Relaxed structures: amorphous SiO2/HfO2 with an oxide layer of 75% Sr and 25% Yb

Each slab has the added oxide between SiO2 below and HfO2 above. Learned potentials melted, quenched and relaxed it. DFT then relaxed only its middle, for up to 12 steps.

A slab (Hf24O105Si24Sr6Yb2), relaxed in r2SCAN:
161
Lattice="10.5 0 0 0 10.5 0 0 0 29" pbc="T T F"
O 0.076 7.246 5.147
O 2.615 6.814 5.323
O 3.907 4.44 5.727
O 7.717 6.801 5.676
O 5.443 2.107 5.813
O 1.752 9.341 5.789
O 6.523 4.466 5.864
Si 1.427 7.761 5.898
O 3.986 0.092 5.973
O 5.176 6.732 5.965
Si 9.23 7.217 6.076
Si 3.738 6.014 6.155
O 6.92 10.473 6.159
Si 5.208 3.607 6.29
O 9.103 8.836 6.262
Si 6.545 5.991 6.432
Si 5.449 0.635 6.493
Si 2.524 10.424 6.72
O 1.488 1.186 6.946
Si 8.323 10.082 6.929
O 9.348 0.839 7.131
O 9.539 5.99 7.12
O 10.342 3.313 7.16
O 1.266 7.563 7.515
Si 0.108 1.765 7.641
O 3.376 6.123 7.74
O 5.057 3.62 7.907
Si 10.142 4.735 7.941
O 5.37 0.556 8.112
O 6.45 5.825 8.083
O 2.964 9.984 8.239
O 7.96 9.428 8.356
Si 2.001 6.512 8.511
O 1.083 5.178 8.551
Si 5.653 4.68 8.97
Si 4.172 0.146 9.118
O 9.199 4.572 9.24
O 0.267 1.83 9.286
O 3.736 1.557 9.744
O 4.475 5.266 9.963
O 2.461 6.965 9.975
Si 7.9 9.291 9.971
O 6.545 3.869 10.066
O 4.68 9.662 10.24
O 6.772 8.172 10.385
O 9.27 8.602 10.531
O 7.62 0.196 10.668
Si 0.481 2.247 10.837
Si 9.544 4.95 10.772
Si 3.567 6.206 10.952
O 10.435 6.292 10.962
Si 5.444 8.605 11.2
Si 3.26 1.649 11.272
O 1.995 2.666 11.273
O 10.177 3.551 11.379
O 2.626 0.176 11.617
Si 6.907 4.113 11.64
O 8.174 5.199 11.593
O 4.532 7.359 11.554
Si 10.015 7.749 11.665
O 0.121 0.94 11.814
O 0.849 8.748 12
Yb 6.386 1.015 12.107
O 4.455 2.074 12.228
O 2.834 5.584 12.239
O 7.573 2.771 12.258
Si 1.237 10.29 12.319
O 5.773 9.429 12.545
O 5.881 4.731 12.691
O 9.533 7.335 13.129
Sr 3.825 4.05 13.773
O 1.416 0.053 13.912
Sr 9.197 1.928 13.907
Sr 1.468 6.929 13.863
Sr 7.748 5.753 14.038
O 6.993 0.841 14.184
O 3.309 8.717 14.443
Yb 5.676 9.709 14.656
O 3.995 0.717 14.897
Si 2.741 10.181 14.933
O 6.689 7.706 15.059
O 8.59 3.645 15.495
O 2.26 5.244 15.541
Sr 6.269 2.504 15.855
O 5.362 4.828 15.912
Sr 4.367 7.108 15.922
O 8.646 6.331 16.291
O 1.945 9.999 16.332
Si 7.591 7.578 16.418
O 8.299 9.008 16.725
O 5.277 9.359 16.711
Hf 9.079 4.514 17.21
O 0.33 3.462 17.296
Hf 1.962 4.654 17.409
O 3.791 3.41 17.596
O 6.585 6.936 17.616
O 7.135 3.904 17.806
O 0.019 0.97 17.898
O 7.071 1.143 17.872
O 0.359 5.948 17.858
O 3.586 6.04 17.939
Hf 5.291 4.805 17.951
Hf 8.829 10.305 18.212
O 3.617 0.613 18.275
Hf 1.678 10.243 18.251
Hf 5.485 10.209 18.44
O 10.298 9.068 18.745
O 2.182 8.424 18.855
O 7.369 9.343 19.19
Hf 0.191 2.424 19.335
O 1.924 3.474 19.342
O 9.041 3.573 19.253
Hf 3.641 2.309 19.418
Hf 0.232 7.215 19.381
Hf 7.208 2.507 19.461
O 5.368 3.469 19.546
O 5.035 8.603 19.504
Hf 3.572 7.224 19.558
Hf 6.948 7.478 19.551
O 8.807 6.609 19.824
O 8.833 1.075 19.932
O 5.411 6.112 19.911
O 1.759 0.981 19.951
O 5.452 1.061 20.018
O 1.86 6.209 20.075
O 0.11 2.22 21.618
O 3.6 2.219 21.618
O 7.106 2.215 21.616
O 0.113 7.467 21.599
O 3.596 7.467 21.6
O 7.106 7.461 21.597
O 0.108 4.937 21.811
O 3.608 4.938 21.811
O 7.107 4.933 21.802
O 0.111 10.191 21.801
O 3.606 10.192 21.801
O 7.108 10.187 21.794
Hf 1.858 0.81 22.099
Hf 5.358 0.805 22.093
Hf 8.859 0.804 22.094
Hf 5.358 6.049 22.085
Hf 8.858 6.048 22.085
Hf 1.857 6.055 22.09
Hf 0.108 3.468 23.205
Hf 3.608 3.468 23.205
Hf 7.108 3.466 23.201
Hf 0.11 8.715 23.186
Hf 3.606 8.716 23.186
Hf 7.108 8.713 23.181
O 1.857 2.172 23.581
O 5.358 2.17 23.571
O 8.858 2.167 23.573
O 1.858 4.617 23.624
O 5.361 4.614 23.623
O 8.854 4.613 23.623
O 1.856 7.422 23.564
O 5.356 7.42 23.551
O 8.859 7.417 23.553
O 1.858 9.865 23.617
O 5.36 9.861 23.613
O 8.857 9.858 23.611

A slab (Hf24O105Si24Sr6Yb2), relaxed in r2SCAN:
161
Lattice="10.5 0 0 0 10.5 0 0 0 29" pbc="T T F"
O 3.533 9.895 5.137
O 1.272 0.677 5.226
O 3.287 2.171 5.193
O 3.229 7.18 5.487
O 9.991 2.781 5.58
Si 2.821 0.724 5.74
O 2.45 4.68 5.704
O 9.232 0.253 5.929
O 5.011 3.895 5.881
Si 0.002 1.269 5.987
O 7.404 2.807 6.037
Si 3.462 3.5 6.1
Si 3.416 8.642 6.168
Si 2.376 6.126 6.398
Si 8.826 3.444 6.508
O 8.62 5.064 6.607
O 0.836 6.633 6.56
Si 6.089 3.212 6.884
O 1.993 8.897 6.964
O 4.726 8.61 7.101
O 7.237 9.408 7.055
Si 8.752 9.887 7.229
O 3.221 0.674 7.347
O 6.768 6.92 7.301
O 9.786 8.64 7.401
O 0.48 1.343 7.547
Si 0.744 7.982 7.49
O 5.498 1.942 7.707
O 3.233 3.182 7.699
Si 7.53 5.58 7.723
Si 6.188 8.374 7.719
O 6.457 4.384 7.936
O 3.021 6.167 7.913
O 9.069 2.975 8.05
Si 3.953 1.817 8.248
O 8.807 0.345 8.548
Si 9.789 1.639 8.607
O 1.081 7.551 9.02
O 8.387 5.918 9.092
Si 2.507 6.826 9.343
O 6.098 8.603 9.294
O 3.891 1.542 9.815
O 3.571 7.945 9.806
O 9.956 1.669 10.226
Si 4.96 8.47 10.43
O 2.304 5.79 10.549
Si 8.924 6.231 10.589
O 7.329 2.218 10.794
O 9.222 7.804 10.873
O 10.229 5.382 10.999
Si 3.73 0.664 11.18
Si 8.549 1.355 11.246
O 4.753 9.903 11.154
O 1.525 3.416 11.342
O 8.238 10.242 11.264
O 2.242 0.166 11.463
Si 1.243 4.959 11.492
O 5.492 7.368 11.453
O 7.64 5.843 11.566
Sr 6.058 3.707 11.936
Yb 0.826 1.663 12.045
Si 8.874 8.941 12.01
O 4.133 1.7 12.413
Si 6.705 6.89 12.425
O 9.29 1.697 12.653
O 7.591 8.221 12.849
O 10.046 9.427 12.977
O 1.488 5.329 13.071
O 5.983 6.214 13.645
Sr 1.9 9.2 13.748
O 1.823 1.462 13.935
Si 3.458 1.516 13.941
O 7.256 3.586 13.86
O 3.063 7.061 14.323
Si 1.741 6.159 14.449
O 4.05 0.139 14.579
O 0.382 7.065 14.578
Sr 8.534 0.646 14.786
O 3.945 2.71 14.898
Sr 5.912 8.312 15.049
Sr 4.576 5.024 15.34
Si 7.578 3.798 15.378
O 1.901 5.208 15.735
O 8.386 8.899 15.736
O 8.903 2.908 15.928
O 7.274 5.271 16.091
Hf 10.094 8.017 16.102
O 6.492 2.85 16.228
O 0.953 9.459 16.18
Yb 5.028 1.287 16.307
Sr 1.088 2.881 16.263
O 6.439 10.304 16.258
O 6.133 7.622 17.459
O 3.886 4.782 17.647
O 0.596 7.159 17.608
O 3.598 0.477 17.659
O 8.643 0.628 17.773
O 3.189 7.834 17.828
Hf 7.396 9.372 17.799
Hf 7.797 2.588 17.899
O 8.916 4.444 17.944
O 8.685 7.668 17.87
Hf 2.054 9.687 17.938
O 0.945 0.987 18.133
Hf 2.142 5.859 18.096
Hf 7.371 5.916 18.118
O 1.193 4.064 18.309
O 6.097 1.506 18.395
O 6.567 4.029 18.672
Hf 4.712 7.803 19.193
O 5.898 9.488 19.206
Hf 9.956 0.541 19.343
Hf 4.625 0.698 19.423
Hf 4.737 4.384 19.391
Hf 10.052 7.627 19.432
O 0.689 9.306 19.37
Hf 10.135 4.403 19.466
O 5.898 6.186 19.514
O 9.053 2.46 19.721
O 3.402 6.002 19.836
O 0.787 6.063 19.78
O 8.673 9.442 19.812
O 3.39 9.529 19.845
O 3.804 2.549 19.856
O 8.684 6.018 19.886
O 9.911 0.745 21.527
O 4.66 0.755 21.513
O 9.913 4.247 21.529
O 4.661 4.252 21.513
O 9.913 7.749 21.53
O 4.662 7.753 21.509
O 2.133 0.749 21.708
O 7.385 0.758 21.72
O 2.135 4.252 21.711
O 7.387 4.255 21.718
O 2.132 7.752 21.707
O 7.389 7.756 21.718
Hf 3.252 2.501 21.994
Hf 8.503 2.505 22.014
Hf 3.251 6.004 21.994
Hf 8.504 6.005 22.014
Hf 3.251 9.502 21.991
Hf 8.503 9.507 22.012
Hf 0.671 0.747 23.107
Hf 5.912 0.757 23.101
Hf 0.672 4.248 23.108
Hf 5.913 4.256 23.101
Hf 0.671 7.749 23.108
Hf 5.913 7.756 23.098
O 1.823 2.498 23.526
O 4.622 2.508 23.47
O 7.064 2.508 23.536
O 9.881 2.498 23.482
O 1.819 6.003 23.526
O 4.62 6.009 23.468
O 7.061 6.006 23.531
O 9.876 5.997 23.487
O 1.82 9.496 23.526
O 4.621 9.506 23.465
O 7.061 9.508 23.532
O 9.876 9.505 23.486

A slab (Hf24O105Si24Sr6Yb2), relaxed in r2SCAN:
161
Lattice="10.5 0 0 0 10.5 0 0 0 29" pbc="T T F"
O 6.418 1.572 5.214
O 6.151 4.342 5.24
O 4.098 6.416 5.216
O 1.29 6.825 5.26
O 8.534 3.008 5.387
O 9.166 7.465 5.36
O 7.341 9.453 5.521
O 0.769 2.7 5.786
Si 6.956 3.012 5.784
O 10.021 4.987 5.849
Si 5.498 5.743 5.848
O 6.619 6.899 5.792
O 4.811 10.078 5.779
Si 6.309 0.128 5.974
Si 10.364 6.546 5.99
Si 2.75 7.057 5.955
Si 7.791 7.989 6.074
O 2.642 0.963 6.244
Si 9.867 3.431 6.195
O 2.774 8.665 6.185
Si 3.431 10.082 6.608
Si 2.055 2.389 6.743
O 3.116 3.634 6.763
O 2.64 6.227 7.348
O 6.863 2.955 7.417
O 5.06 5.32 7.354
O 6.517 0.387 7.559
O 10.346 6.828 7.601
Si 3.524 4.917 7.707
O 8.091 8.083 7.682
O 9.66 3.035 7.77
O 3.594 10.123 8.215
O 1.585 2.335 8.301
Si 6.589 1.735 8.444
Si 9.029 7.041 8.521
O 8.13 5.674 8.695
O 5.099 2.111 9.024
Si 0.221 2.821 8.989
O 3.422 4.284 9.31
O 7.571 1.63 9.719
O 0.695 4.23 9.654
O 5.953 4.471 9.664
Si 6.795 5.832 9.708
O 5.879 7.185 9.699
Si 3.388 10.175 9.815
O 2.155 6.329 9.942
Si 4.82 3.364 9.995
O 9.623 7.447 9.972
O 10.124 1.808 10.105
O 2.311 8.951 10.088
O 4.838 9.592 10.331
Si 2.026 4.79 10.361
O 2.91 0.974 10.54
Si 8.675 2.111 10.824
O 8.74 3.743 10.903
Si 2.428 7.597 10.904
Si 5.32 8.18 10.935
O 7.331 5.92 11.24
O 4.673 3.118 11.526
O 3.938 7.419 11.53
Si 10.06 7.478 11.552
O 2.228 4.42 11.873
Si 8.446 4.972 11.897
O 1.174 7.491 11.946
O 6.355 8.479 12.092
O 9.718 5.953 12.201
O 9.384 8.716 12.222
O 8.382 1.509 12.297
Sr 2.749 1.977 12.622
Yb 7.768 9.676 12.964
O 7.777 4.362 13.206
Sr 5.169 4.808 13.193
Sr 1.149 5.348 14.04
O 0.835 2.437 14.15
Hf 7.939 2.717 14.338
O 7.137 0.751 14.497
O 5.436 6.389 14.821
O 3.702 1.299 14.878
O 3.281 4.531 14.903
O 8.101 8.689 14.891
O 10.485 10.259 14.89
O 6.154 3.053 15.027
Si 0.253 1.334 15.138
O 2.307 7.19 15.378
O 9.201 1.71 15.577
O 8.752 4.226 15.63
Hf 5.371 1.349 15.774
Hf 3.874 6.216 15.949
Hf 8.39 10.262 15.953
Sr 7.406 6.599 16.052
Yb 2.658 3.132 16.396
Sr 1.808 9.263 16.406
O 1.175 1.379 16.526
O 0.77 4.334 16.636
O 6.451 10.312 16.741
Si 9.69 4.222 16.956
O 4.457 2.265 17.301
O 5.16 7.215 17.399
O 3.529 5.058 17.627
O 9.478 10.252 17.665
O 9.231 5.58 17.778
O 3.938 9.655 17.847
O 9.492 2.883 17.972
O 7.721 8.035 18.318
Hf 5.835 9.071 18.271
Hf 0.579 1.377 18.47
O 2.1 2.629 18.733
O 1.386 10.16 18.916
Hf 4.556 6.193 19.084
O 2.623 7.358 19.081
O 6.412 2.693 19.18
Sr 1.474 5.197 19.241
O 6.512 5.725 19.213
Hf 4.367 2.509 19.286
Hf 8.716 9.543 19.431
O 6.951 10.28 19.405
Hf 8.335 6.235 19.494
Hf 3.038 9.277 19.576
Hf 8.244 2.672 19.654
O 9.549 1.03 19.978
O 4.868 8.1 19.978
O 4.198 0.722 20.082
O 4.219 4.381 20.073
O 9.257 4.395 20.104
O 9.559 7.788 20.102
O 3.065 2.592 21.708
O 8.315 2.591 21.711
O 3.065 6.094 21.708
O 8.315 6.092 21.71
O 3.066 9.591 21.707
O 8.316 9.59 21.709
O 0.343 2.589 21.91
O 5.594 2.591 21.906
O 0.343 6.088 21.908
O 5.594 6.09 21.905
O 0.344 9.589 21.907
O 5.593 9.591 21.904
Hf 4.483 0.842 22.192
Hf 9.732 0.837 22.195
Hf 4.482 4.341 22.191
Hf 9.731 4.338 22.196
Hf 4.481 7.841 22.19
Hf 9.731 7.838 22.195
Hf 1.819 2.588 23.295
Hf 7.068 2.589 23.295
Hf 1.819 6.088 23.295
Hf 7.068 6.09 23.295
Hf 1.82 9.587 23.294
Hf 7.067 9.59 23.294
O 0.674 0.837 23.72
O 3.116 0.84 23.664
O 5.923 0.841 23.717
O 8.364 0.839 23.668
O 0.673 4.338 23.723
O 3.114 4.34 23.663
O 5.923 4.342 23.719
O 8.364 4.341 23.669
O 0.675 7.838 23.72
O 3.115 7.841 23.666
O 5.923 7.841 23.717
O 8.364 7.841 23.67

A slab (Hf24O105Si24Sr6Yb2), relaxed in r2SCAN:
161
Lattice="10.5 0 0 0 10.5 0 0 0 29" pbc="T T F"
O 5.259 4.156 5.222
O 2.559 4.74 5.153
O 4.433 6.752 5.166
O 10.474 4.151 5.489
Si 4.066 5.213 5.6
O 2.59 8.597 5.599
O 5.955 1.586 5.707
O 5.133 9.379 5.662
O 7.864 3.404 5.9
O 10.284 9.016 5.877
Si 4.122 8.143 6.005
Si 6.244 3.152 6.087
Si 1.242 4.993 6.104
O 0.971 6.608 6.136
O 7.634 10.082 6.163
Si 6.064 0.06 6.321
Si 1.165 8.214 6.307
Si 9.262 3.897 6.564
Si 8.955 9.348 6.803
O 3.843 5.244 7.199
O 9.126 5.378 7.206
O 8.441 7.936 7.377
O 5.896 3.523 7.633
O 4.256 7.725 7.604
O 1.379 4.453 7.656
O 5.434 0.229 7.82
O 9.848 2.943 7.779
O 1.408 8.662 7.84
O 6.817 6.023 7.98
O 9.446 10.3 8.017
Si 8.358 6.497 8.056
Si 3.867 6.323 8.393
Si 6.134 4.733 8.694
Si 0.545 3.571 8.753
Si 2.269 8.689 9.225
O 3.413 9.865 9.195
Si 4.896 0.009 9.318
O 4.842 5.495 9.42
O 2.802 7.101 9.408
Si 9 0.264 9.486
O 7.754 1.309 9.574
O 8.809 6.563 9.608
O 10.104 4.408 9.705
O 1.605 2.886 9.761
O 5.118 1.526 9.908
O 6.698 3.813 9.921
O 10.335 0.934 10.11
Si 6.569 2.196 10.273
O 8.783 9.386 10.332
O 5.753 9.492 10.261
O 1.383 9.232 10.495
Si 9.761 5.676 10.632
Si 0.761 0.099 11.165
O 0.572 6.316 11.215
Si 1.695 2.807 11.409
O 1.829 1.175 11.725
O 8.826 4.952 11.798
O 6.654 2.14 11.864
Si 5.902 9.193 11.859
Si 8.938 9.174 11.948
O 2.938 3.573 12.039
Sr 4.571 5.361 12.156
O 0.359 3.245 12.304
O 5.643 7.67 12.295
O 7.419 9.643 12.421
O 10.238 10.126 12.352
O 9.191 7.819 12.731
O 4.951 10.26 12.652
Si 9.552 4.031 12.934
Si 6.892 2.696 13.358
Sr 0.885 6.904 13.416
O 8.495 2.919 13.499
O 6.01 4.005 13.679
Si 5.142 0.279 14.184
O 9.964 4.993 14.159
Sr 7.316 7.763 14.174
O 6.461 1.421 14.35
Sr 2.708 2.904 14.439
O 3.087 5.599 14.547
O 3.858 0.957 14.771
O 5.849 9.609 15.081
Sr 6.017 4.839 16.008
O 0.828 6.632 15.987
O 7.781 6.601 16.189
Yb 7.112 0.273 16.329
O 1.045 3.839 16.334
Yb 9.586 5.285 16.265
Hf 2.397 5.446 16.346
O 8.533 9.286 16.534
O 8.09 3.716 16.56
O 3.854 3.958 16.675
Sr 0.787 8.574 17.427
O 3.045 6.834 17.827
Hf 7.739 7.924 17.762
O 6.13 9.441 17.872
O 6.567 1.526 17.969
O 9.599 1.694 18.032
O 2.934 9.573 17.981
O 2.562 1.818 18.108
O 5.921 6.843 18.063
O 9.514 7.022 18.067
Hf 0.798 2.904 18.151
Hf 7.905 3.129 18.414
O 5.995 4.012 18.363
Hf 4.463 8.416 18.434
O 9.9 4.354 18.486
Hf 4.057 3.291 18.572
O 2.157 4.358 18.728
O 8.102 9.822 19.434
Hf 2.708 0.384 19.536
O 0.821 9.989 19.489
Hf 6.335 0.363 19.604
Hf 9.671 0.545 19.721
Hf 6.101 5.637 19.689
Hf 9.469 5.927 19.705
Hf 2.685 6.009 19.695
O 7.856 4.622 19.85
O 4.538 9.843 19.886
O 4.395 1.855 20.019
O 4.278 4.723 19.982
O 7.771 7.114 20.028
O 0.786 2.04 20.111
O 0.86 6.808 20.092
O 4.329 7.236 20.129
O 7.88 1.831 20.164
O 2.615 0.723 21.765
O 6.113 0.724 21.765
O 9.616 0.724 21.765
O 2.613 5.974 21.763
O 6.115 5.975 21.763
O 9.616 5.974 21.762
O 2.615 3.249 21.957
O 6.115 3.25 21.959
O 9.612 3.25 21.956
O 2.614 8.501 21.955
O 6.114 8.501 21.958
O 9.614 8.5 21.956
Hf 0.863 2.135 22.246
Hf 4.364 2.134 22.247
Hf 7.863 2.135 22.248
Hf 0.863 7.385 22.245
Hf 4.363 7.386 22.245
Hf 7.863 7.386 22.246
Hf 2.615 4.721 23.346
Hf 6.115 4.721 23.346
Hf 9.614 4.721 23.346
Hf 2.614 9.97 23.347
Hf 6.115 9.971 23.348
Hf 9.615 9.971 23.348
O 0.865 0.765 23.722
O 4.364 0.765 23.723
O 7.864 0.763 23.722
O 0.863 6.015 23.72
O 4.363 6.015 23.72
O 7.866 6.014 23.719
O 0.863 3.574 23.769
O 4.364 3.574 23.772
O 7.863 3.573 23.775
O 0.864 8.823 23.771
O 4.363 8.823 23.771
O 7.865 8.822 23.773

A slab (Hf24O105Si24Sr6Yb2), relaxed in r2SCAN:
161
Lattice="10.5 0 0 0 10.5 0 0 0 29" pbc="T T F"
O 8.712 0.802 5.219
O 0.924 1.578 5.333
O 3.571 0.845 5.386
O 3.072 6.178 5.374
O 9.361 3.34 5.461
O 2.744 3.464 5.474
O 6.132 10.405 5.617
O 8.337 8.736 5.66
Si 9.87 1.815 5.798
O 0.664 5.128 5.782
O 4.128 8.732 5.844
Si 2.43 1.911 5.902
O 8.807 6.131 5.87
Si 2.249 4.91 6.023
Si 7.721 10.218 5.962
Si 4.583 10.281 6.144
Si 9.651 4.77 6.204
Si 3.612 7.319 6.431
Si 8.448 7.494 6.7
O 4.711 6.505 7.309
O 9.931 1.533 7.402
O 7.008 7.413 7.394
O 2.352 7.602 7.44
O 2.51 1.845 7.53
O 2.392 4.998 7.648
O 7.852 10.403 7.575
O 4.439 0.126 7.746
O 9.295 4.494 7.777
O 9.434 7.773 7.978
O 7.606 2.42 8.071
O 6.715 4.896 8.159
Si 6.062 6.389 8.169
Si 8.604 1.15 8.255
Si 3.667 1.329 8.548
Si 7.96 3.932 8.529
Si 2.115 6.365 8.479
O 4.771 2.489 8.924
O 0.679 6.481 9.208
Si 9.968 7.507 9.43
O 5.824 6.922 9.683
O 9.039 0.831 9.785
O 3.085 6.39 9.766
O 3.2 0.591 9.878
O 10.248 8.99 10.044
O 8.305 3.886 10.117
O 8.816 6.8 10.298
Si 4.605 3.086 10.491
O 2.967 3.275 10.588
O 5.284 4.556 10.594
Sr 5.494 10.313 10.643
Si 9.052 9.957 10.688
O 7.623 9.36 10.87
Si 5.528 6.074 11.043
O 0.215 3.352 11.116
Si 2.741 6.578 11.365
Si 9.144 3.68 11.504
O 5.349 2.229 11.644
Si 1.766 3.617 11.611
Sr 1.866 10.145 11.598
Si 8.407 6.523 11.822
O 1.808 7.776 11.755
O 1.965 5.216 11.936
O 4.288 6.608 11.927
O 6.841 6.224 11.989
O 9.246 5.181 12.236
O 9.781 10.19 12.175
O 8.353 2.765 12.56
O 4.266 9.972 12.591
O 8.963 7.65 12.85
O 1.931 2.766 12.946
Si 9.512 9.1 13.384
Yb 6.487 2.701 13.637
Sr 0.547 6.171 13.797
Si 3.905 0.042 14.013
O 2.257 0.123 14.126
O 0.387 8.719 14.11
O 8.483 9.789 14.408
O 4.669 1.45 14.464
O 2.788 7.06 14.515
Yb 1.465 2.376 14.885
O 6.26 4.384 14.933
Hf 2.069 8.654 15.219
O 4.196 9.622 15.385
O 7.087 1.725 15.524
O 9.239 5.329 15.542
O 1.477 4.392 15.6
Sr 3.954 5.441 15.703
Hf 8.454 0.342 16.009
O 6.353 7.021 16.123
O 0.005 1.246 16.17
Hf 7.404 5.364 16.212
Hf 5.099 1.024 16.443
O 0.895 7.28 16.436
O 2.577 1.557 16.471
O 1.452 9.65 16.913
O 6.662 10.153 16.855
Hf 0.267 5.288 16.966
Si 1.314 0.747 17.116
O 4.809 2.803 17.345
Hf 5.524 8.379 17.32
O 9.27 9.776 17.489
O 3.957 7.127 17.588
O 9.37 6.711 17.832
O 9.993 3.652 17.878
O 4.376 10.203 17.92
Hf 0.078 8.375 18.034
O 7.267 4.92 18.227
O 1.642 5.529 18.554
O 1.482 0.849 18.731
O 6.712 7.97 18.808
O 6.868 2.26 19.141
Hf 5.128 3.146 19.218
O 1.756 8.434 19.214
Hf 8.576 3.338 19.285
Hf 3.044 6.74 19.324
Sr 7.677 10.331 19.31
Hf 8.172 6.717 19.414
Hf 3.061 10.117 19.433
Sr 1.421 3.173 19.535
O 4.241 4.959 19.816
O 9.383 8.324 19.841
O 4.073 1.584 19.905
O 9.514 1.739 19.942
O 9.296 5.066 20.029
O 4.149 8.495 19.978
O 2.896 3.27 21.554
O 8.15 3.289 21.553
O 2.901 6.76 21.559
O 8.153 6.788 21.552
O 2.895 10.283 21.563
O 8.147 10.277 21.561
O 5.424 3.279 21.741
O 5.426 6.776 21.743
O 0.172 3.282 21.755
O 0.18 6.782 21.752
O 0.173 10.279 21.767
O 5.419 10.281 21.757
Hf 4.303 1.531 22.043
Hf 9.561 1.532 22.046
Hf 4.304 5.026 22.037
Hf 9.56 5.034 22.039
Hf 4.312 8.525 22.041
Hf 9.56 8.529 22.05
Hf 1.644 3.278 23.142
Hf 6.889 3.284 23.134
Hf 1.644 6.774 23.144
Hf 6.894 6.779 23.134
Hf 6.892 10.281 23.142
Hf 1.645 10.277 23.151
O 2.934 1.531 23.519
O 8.18 1.538 23.508
O 2.934 5.017 23.514
O 8.181 5.038 23.504
O 2.936 8.521 23.508
O 8.184 8.53 23.517
O 0.493 1.532 23.576
O 5.742 1.537 23.566
O 0.491 5.032 23.571
O 5.739 5.03 23.563
O 0.495 8.524 23.581
O 5.745 8.527 23.565

A slab (Hf24O105Si24Sr6Yb2), relaxed in r2SCAN:
161
Lattice="10.5 0 0 0 10.5 0 0 0 29" pbc="T T F"
O 4.519 5.859 5.182
O 6.736 7.377 5.321
O 4.384 8.617 5.284
O 4.951 3.143 5.517
O 5.227 0.574 5.719
O 8.844 5.83 5.659
Si 5.155 7.275 5.705
O 8.979 3.137 5.858
O 2.621 10.382 5.971
O 0.638 4.596 6.116
Si 4.517 4.554 6.173
Si 4.161 9.939 6.19
Si 8.043 7.101 6.256
O 9.036 8.365 6.318
O 8.569 0.456 6.364
O 1.422 2.11 6.426
Si 9.541 4.578 6.375
Si 5.426 1.963 6.534
Si 8.461 1.982 6.88
O 3.075 4.313 6.866
Si 1.598 0.597 7.006
Si 1.624 3.633 6.98
O 6.899 2.22 7.099
Si 9.264 9.726 7.154
O 0.322 10.137 7.199
O 5.689 4.797 7.28
O 5.017 7.252 7.331
O 7.51 6.721 7.753
O 4.37 9.854 7.83
O 4.508 1.939 7.888
O 9.303 4.631 8.008
Si 6.006 6.187 8.052
O 9.339 2.092 8.261
O 2.257 0.732 8.485
O 1.1 3.578 8.533
O 8.564 9.489 8.622
Si 3.866 0.668 8.671
Si 10.008 3.449 8.893
O 5.778 6.144 9.657
O 2.238 7.412 9.944
O 10.142 7.826 9.917
Si 8.825 8.717 10.05
O 4.375 0.865 10.162
Sr 6.853 1.457 10.209
O 9.902 3.448 10.461
O 7.639 7.736 10.503
Si 1.03 7.947 10.783
Si 6.857 6.406 10.98
Yb 3.975 6.913 11.048
O 4.304 8.895 10.959
O 8.958 9.963 11.109
O 7.663 5.029 11.188
O 1.046 9.539 11.238
O 5.64 3.311 11.519
Si 4.553 10.318 11.586
O 2.611 5.097 11.672
Sr 3.207 2.796 11.83
O 6.125 0.043 11.862
O 0.008 1.422 11.941
O 8.058 2.552 11.992
Si 9.69 2.84 11.982
Si 10.344 10.292 12.032
Si 6.982 3.857 12.198
O 5.883 6.657 12.204
O 0.836 7.094 12.204
O 3.488 0.485 12.562
Si 2.022 6.085 12.784
O 9.987 3.869 13.124
O 3.29 7.04 13.151
O 10.069 9.714 13.482
O 7.028 4.334 13.729
Sr 7.506 10.119 13.767
O 2.242 3.018 14.1
O 1.453 5.585 14.214
Sr 5.212 5.99 14.597
O 5.544 0.78 14.656
Sr 0.821 8.078 14.825
Sr 3.051 0.857 14.864
O 9.174 1.771 14.886
Yb 8.887 3.991 14.927
Si 1.839 4.222 15.072
O 9.265 6.322 15.16
O 7.266 8.168 15.726
O 2.983 9.15 15.884
O 0.479 4.072 16.024
O 3.171 4.608 15.965
Si 8.138 6.84 16.141
Si 9.246 0.943 16.236
O 7.763 0.183 16.412
Hf 5.975 1.324 16.366
O 7.088 2.995 16.381
O 10.299 10.173 16.44
O 7.045 5.702 16.525
O 4.271 2.151 16.852
O 9.477 1.977 17.519
O 5.406 10.175 17.538
O 8.833 7.524 17.587
Hf 3.612 8.93 17.647
Hf 6.966 8.998 17.646
O 1.736 2.463 17.742
O 5.281 7.654 17.652
Hf 3.488 3.654 17.803
O 1.503 8.01 17.812
O 8.921 4.725 17.931
Hf 7.021 4.075 18.017
Hf 0.277 3.89 18.099
Hf 10.345 9.197 18.213
O 5.071 4.806 18.323
O 2.036 5.051 18.307
O 8.433 9.989 18.738
O 2.941 10.331 18.812
Hf 5.426 6.572 19.334
Hf 1.629 6.678 19.338
O 0.259 0.172 19.388
Hf 8.93 1.338 19.386
Hf 1.967 1.372 19.389
O 7.339 2.583 19.414
Hf 8.822 6.35 19.375
O 0.044 5.39 19.616
O 3.533 7.497 19.634
O 6.988 7.933 19.614
O 7.102 5.409 19.653
O 0.024 2.678 19.808
O 3.376 2.81 19.77
O 10.389 7.876 19.809
O 1.785 1.481 21.45
O 1.781 6.737 21.425
O 5.275 6.733 21.429
O 8.773 6.734 21.426
O 5.277 1.479 21.451
O 8.772 1.479 21.452
O 1.782 4.008 21.635
O 5.277 4.006 21.645
O 8.778 4.005 21.64
O 1.784 9.264 21.623
O 5.287 9.262 21.626
O 8.782 9.263 21.624
Hf 0.03 2.893 21.932
Hf 3.529 2.89 21.937
Hf 7.027 2.892 21.938
Hf 0.032 8.148 21.903
Hf 3.533 8.145 21.905
Hf 7.032 8.144 21.907
Hf 1.785 0.224 23.027
Hf 5.284 0.224 23.03
Hf 8.782 0.223 23.029
Hf 1.781 5.486 23.014
Hf 5.277 5.486 23.021
Hf 8.779 5.485 23.016
O 0.031 1.519 23.402
O 3.531 1.518 23.411
O 7.027 1.52 23.413
O 0.031 4.338 23.45
O 0.028 6.778 23.375
O 3.527 6.777 23.382
O 7.027 6.778 23.384
O 0.034 9.575 23.441
O 3.535 9.574 23.441
O 7.036 9.575 23.446
O 3.526 4.335 23.457
O 7.029 4.338 23.456
